Relaxed crystal structures

U2RhC2 (I4/mmm), relaxed in r2SCAN:
{"group": "I4/mmm", "cell": {"a": 3.476, "c": 12.583}, "sites": [["U", "4e", 0, 0, 0.3541], ["Rh", "2a", 0, 0, 0], ["C", "4e", 0, 0, 0.1702]]}

U2RuC2 (I4/mmm), no spin, relaxed in r2SCAN:
{"group": "I4/mmm", "cell": {"a": 3.43, "c": 12.433}, "sites": [["U", "4e", 0, 0, 0.3557], ["Ru", "2a", 0, 0, 0], ["C", "4e", 0, 0, 0.1725]]}

U2RhHg2 (I4/mmm), relaxed in r2SCAN:
{"group": "I4/mmm", "cell": {"a": 3.281, "c": 20.973}, "sites": [["U", "4e", 0, 0, 0.4121], ["Rh", "2a", 0, 0, 0], ["Hg", "4e", 0, 0, 0.1998]]}

UHf2Hg2 (I4/mmm), relaxed in r2SCAN:
{"group": "I4/mmm", "cell": {"a": 3.219, "c": 21.482}, "sites": [["U", "2a", 0, 0, 0], ["Hf", "4e", 0, 0, 0.3931], ["Hg", "4e", 0, 0, 0.2009]]}

HfHg (P4/nmm), no spin, relaxed in r2SCAN:
{"group": "P4/nmm", "origin": 2, "cell": {"a": 3.208, "c": 8.325}, "sites": [["Hf", "2c", 0.25, 0.25, 0.1262], ["Hg", "2c", 0.25, 0.25, 0.6262]]}

UMg2Rh2 (I4/mmm), relaxed in r2SCAN:
{"group": "I4/mmm", "cell": {"a": 3.169, "c": 18.119}, "sites": [["U", "2a", 0, 0, 0], ["Rh", "4e", 0, 0, 0.3995], ["Mg", "4e", 0, 0, 0.188]]}

UMg2Ru2 (I4/mmm), relaxed in r2SCAN:
{"group": "I4/mmm", "cell": {"a": 3.298, "c": 16.674}, "sites": [["U", "2a", 0, 0, 0], ["Ru", "4e", 0, 0, 0.4086], ["Mg", "4e", 0, 0, 0.1901]]}

Li2URh2 (I4/mmm), relaxed in r2SCAN:
{"group": "I4/mmm", "cell": {"a": 3.307, "c": 15.127}, "sites": [["U", "2a", 0, 0, 0], ["Rh", "4e", 0, 0, 0.3984], ["Li", "4e", 0, 0, 0.2037]]}

URh2Zn2 (I4/mmm), relaxed in r2SCAN:
{"group": "I4/mmm", "cell": {"a": 3.185, "c": 15.685}, "sites": [["U", "2a", 0, 0, 0], ["Rh", "4e", 0, 0, 0.3826], ["Zn", "4e", 0, 0, 0.2054]]}

UMg2Pt2 (I4/mmm), relaxed in r2SCAN:
{"group": "I4/mmm", "cell": {"a": 3.315, "c": 17.23}, "sites": [["U", "2a", 0, 0, 0], ["Pt", "4e", 0, 0, 0.3887], ["Mg", "4e", 0, 0, 0.1935]]}

URh2Cd2 (I4/mmm), relaxed in r2SCAN:
{"group": "I4/mmm", "cell": {"a": 3.32, "c": 16.943}, "sites": [["U", "2a", 0, 0, 0], ["Rh", "4e", 0, 0, 0.4049], ["Cd", "4e", 0, 0, 0.1944]]}
